Relaxed structures: Fd-3m Ti2C(100) on Pm-3m TiRu(100)

1 cell of Ti2C(100) on 4 of TiRu(100), with [01-1] along [010]; the film is strained by +0.6% and +0.6% in the plane and −0.7% along its normal. The learned potential PET-MAD placed the film on the substrate, for up to three pairs of terminations. DFT then relaxed up to 6 Å on each side of the interface, with the rest of the substrate held and the rest of the film rigid, and the same atoms of each slab alone.

The interface (12 C, 16 Ru and 40 Ti atoms), relaxed in r2SCAN+rVV10:
68
Lattice="6.1272 0 0 0 6.1272 0 0 0 36" pbc="T T F"
Ti 0.002 0.002 6.552
Ti 3.066 0.002 6.552
Ti 0.002 3.066 6.552
Ti 3.066 3.066 6.552
Ru 1.532 1.528 7.965
Ru 4.596 1.528 7.965
Ru 1.532 4.591 7.965
Ru 4.596 4.591 7.965
Ti 0.001 0 9.553
Ti 3.064 0 9.553
Ti 0.001 3.063 9.553
Ti 3.064 3.063 9.553
Ru 1.532 1.531 11.061
Ru 4.596 1.531 11.061
Ru 1.532 4.594 11.061
Ru 4.596 4.594 11.061
Ti 0 0.003 12.61
Ti 3.064 0.003 12.614
Ti 0 3.059 12.61
Ti 3.064 3.059 12.614
Ru 1.533 1.531 14.094
Ru 4.594 1.531 14.094
Ru 1.534 4.594 14.117
Ru 4.593 4.595 14.117
Ti 3.063 3.084 15.696
Ti 6.127 3.086 15.674
Ti -0.001 6.103 15.674
Ti 3.063 6.105 15.696
Ru 1.525 1.531 17.035
Ru 4.6 1.531 17.035
Ru 1.527 4.594 17.24
Ru 4.598 4.594 17.24
Ti 6.126 0.04 18.802
Ti 6.126 3.022 18.802
Ti 3.062 0.077 18.891
Ti 3.062 2.985 18.891
C 1.494 1.531 19.058
C 4.63 1.531 19.058
C 3.062 0 21.023
Ti 1.62 1.531 21.028
Ti 4.504 1.531 21.028
C 3.062 3.062 21.023
Ti 1.615 4.594 21.033
Ti 4.51 4.594 21.033
Ti 3.062 3.16 23.121
C 1.528 4.594 23.131
C 4.596 4.594 23.131
Ti 3.062 6.028 23.121
Ti 6.126 3.152 23.167
Ti 6.126 6.036 23.168
Ti 1.443 4.594 25.23
Ti 4.681 4.594 25.23
Ti 1.442 1.531 25.265
Ti 4.683 1.531 25.264
C 6.126 3.066 25.26
C 0 6.121 25.261
Ti 3.061 0.072 27.33
C 4.583 1.529 27.348
Ti 3.061 2.991 27.331
Ti 6.125 0.089 27.354
C 1.54 1.529 27.35
Ti -0.001 2.971 27.353
Ti 1.644 4.595 29.29
Ti 4.478 4.592 29.285
Ti 1.636 1.528 29.402
Ti 4.485 1.528 29.4
C 3.06 3.066 29.539
C 3.063 6.118 29.537

The strained slab of Fd-3m Ti2C(100) alone (12 C and 24 Ti atoms), relaxed in r2SCAN+rVV10:
36
Lattice="6.1272 0 0 0 6.1272 0 0 0 24" pbc="T T F"
C 1.512 1.53 6.598
C 4.609 1.53 6.598
Ti 3.061 0.108 6.757
Ti 6.124 0.131 6.829
Ti 6.124 2.929 6.829
Ti 3.061 2.951 6.757
C 3.06 0.012 8.816
Ti 1.6 1.53 8.78
Ti 4.521 1.53 8.78
C 3.06 3.048 8.816
Ti 1.628 4.593 8.819
Ti 4.492 4.593 8.819
Ti 3.06 3.151 10.897
C 1.531 4.593 10.921
C 4.59 4.593 10.921
Ti 3.06 6.036 10.898
Ti 6.124 3.159 10.957
Ti 6.124 6.027 10.957
Ti 1.441 4.593 13.021
Ti 4.679 4.593 13.02
Ti 1.44 1.53 13.055
Ti 4.681 1.53 13.055
C 6.124 3.065 13.05
C 6.125 6.12 13.052
Ti 3.059 0.071 15.12
Ti 6.124 0.088 15.145
C 1.538 1.528 15.141
C 4.581 1.528 15.139
Ti 3.059 2.99 15.121
Ti 6.125 2.971 15.144
Ti 1.643 4.594 17.08
Ti 4.476 4.591 17.075
Ti 1.635 1.527 17.193
Ti 4.483 1.527 17.19
C 3.058 3.065 17.329
C 3.062 6.117 17.328

The interface (12 C, 16 Ru and 40 Ti atoms), relaxed in r2SCAN+rVV10:
68
Lattice="6.1272 0 0 0 6.1272 0 0 0 36" pbc="T T F"
Ru 1.532 1.531 6.505
Ru 4.596 1.531 6.505
Ru 1.532 4.595 6.505
Ru 4.596 4.595 6.505
Ti 3.062 3.061 7.735
Ti 6.126 3.061 7.735
Ti 3.062 6.125 7.735
Ti 6.126 6.125 7.735
Ru 1.532 1.531 9.384
Ru 4.595 1.531 9.384
Ru 1.532 4.595 9.384
Ru 4.595 4.595 9.384
Ti 3.062 3.063 10.844
Ti 6.125 3.063 10.844
Ti 3.062 6.126 10.844
Ti 6.125 6.126 10.844
Ru 1.53 1.53 12.411
Ru 4.594 1.53 12.41
Ru 1.53 4.596 12.411
Ru 4.594 4.596 12.41
Ti 3.063 -0.001 13.917
Ti 6.125 0 13.917
Ti 3.063 3.063 13.9
Ti 6.125 3.063 13.9
Ru 1.53 1.512 15.474
Ru 4.594 1.513 15.472
Ru 1.53 4.614 15.474
Ru 4.594 4.613 15.472
Ti 3.062 3.063 16.881
Ti 6.126 3.063 16.881
Ti 0.007 0 16.988
Ti 3.053 0 16.988
Ti 1.53 1.592 18.864
Ti 4.594 1.621 18.935
Ti 1.53 4.535 18.864
Ti 4.594 4.507 18.935
C 0.018 3.064 18.954
C 3.043 3.064 18.954
Ti 3.15 3.064 21.013
Ti 6.038 3.064 21.013
Ti 3.15 0 21.083
Ti 6.038 0 21.082
C 4.594 1.533 21.054
C 4.594 4.594 21.054
Ti 4.594 1.442 23.149
Ti 4.594 4.686 23.148
C 3.063 0 23.173
C 6.125 0 23.173
Ti 1.531 1.44 23.203
Ti 1.53 4.687 23.202
Ti 0.085 0 25.27
Ti 2.975 0 25.27
C 1.532 1.527 25.301
Ti 0.088 3.064 25.305
Ti 2.974 3.064 25.305
C 1.531 4.599 25.3
Ti 1.53 1.622 27.394
Ti 4.593 1.605 27.37
C 3.072 3.063 27.39
C 6.115 3.062 27.388
Ti 1.531 4.505 27.394
Ti 4.593 4.524 27.371
Ti 3.176 0.001 29.33
Ti 6.01 6.125 29.325
Ti 3.168 3.061 29.442
Ti 6.017 3.062 29.44
C 4.595 1.524 29.578
C 4.592 4.599 29.579
